Relaxed structures: HfMn4As2

Films of HfMn4As2 were cut with (001) or (100) faces. Each has the bulk's composition, and bare surfaces. Indices refer to the conventional cell of the ordered crystal (P42/mnm). The in-plane lattice was held at the bulk's, and all atoms relaxed.

The (001) surface of HfMn4As2 (P42/mnm), 9.4 Å film, spin-polarized, relaxed in PBEsol (doubtful):
35
Lattice="6.9377 0 0 0 6.9377 0 0 0 20.481" pbc="T T F"
As 1.903 1.903 6.17
As 5.035 5.035 6.17
Mn 4.135 1.014 6.49
Mn 5.924 2.802 6.49
Mn 1.014 4.135 6.49
Mn 2.802 5.924 6.49
Hf 0 0 6.782
Hf 3.469 3.469 8.212
Mn 2.45 0.675 8.311
Mn 0.675 2.45 8.311
Mn 6.262 4.488 8.311
Mn 4.488 6.262 8.311
As 5.455 1.483 8.412
As 1.483 5.455 8.412
Hf 0 0 10.241
Mn 4.073 1.004 10.241
As 2.022 2.022 10.241
Mn 5.934 2.864 10.241
Mn 1.004 4.073 10.241
As 4.916 4.916 10.241
Mn 2.864 5.934 10.241
As 5.455 1.483 12.069
As 1.483 5.455 12.069
Mn 2.45 0.675 12.17
Mn 0.675 2.45 12.17
Mn 6.262 4.488 12.17
Mn 4.488 6.262 12.17
Hf 3.469 3.469 12.269
Hf 0 0 13.699
Mn 4.135 1.014 13.991
Mn 5.924 2.802 13.991
Mn 1.014 4.135 13.991
Mn 2.802 5.924 13.991
As 1.903 1.903 14.311
As 5.035 5.035 14.311

The (100) surface of HfMn4As2 (P42/mnm), 10.4 Å film, spin-polarized, relaxed in PBEsol (doubtful):
21
Lattice="6.9377 0 0 0 3.741 0 0 0 22.9071" pbc="T T F"
As 4.376 0 6.433
Mn 6.019 1.87 6.904
Mn 1.18 0 7.247
Hf 3.446 1.87 8.186
Mn 5.879 0 8.405
Mn 0.679 1.87 8.778
As 1.957 0 9.555
As 5.568 1.87 9.912
Mn 4.119 0 10.446
Mn 2.425 1.87 10.923
Hf 0 0 11.454
Mn 4.513 1.87 11.984
Mn 2.819 0 12.461
As 1.37 1.87 12.995
As 4.981 0 13.352
Mn 6.259 1.87 14.129
Mn 1.059 0 14.502
Hf 3.491 1.87 14.721
Mn 5.758 0 15.66
Mn 0.919 1.87 16.003
As 2.562 0 16.474
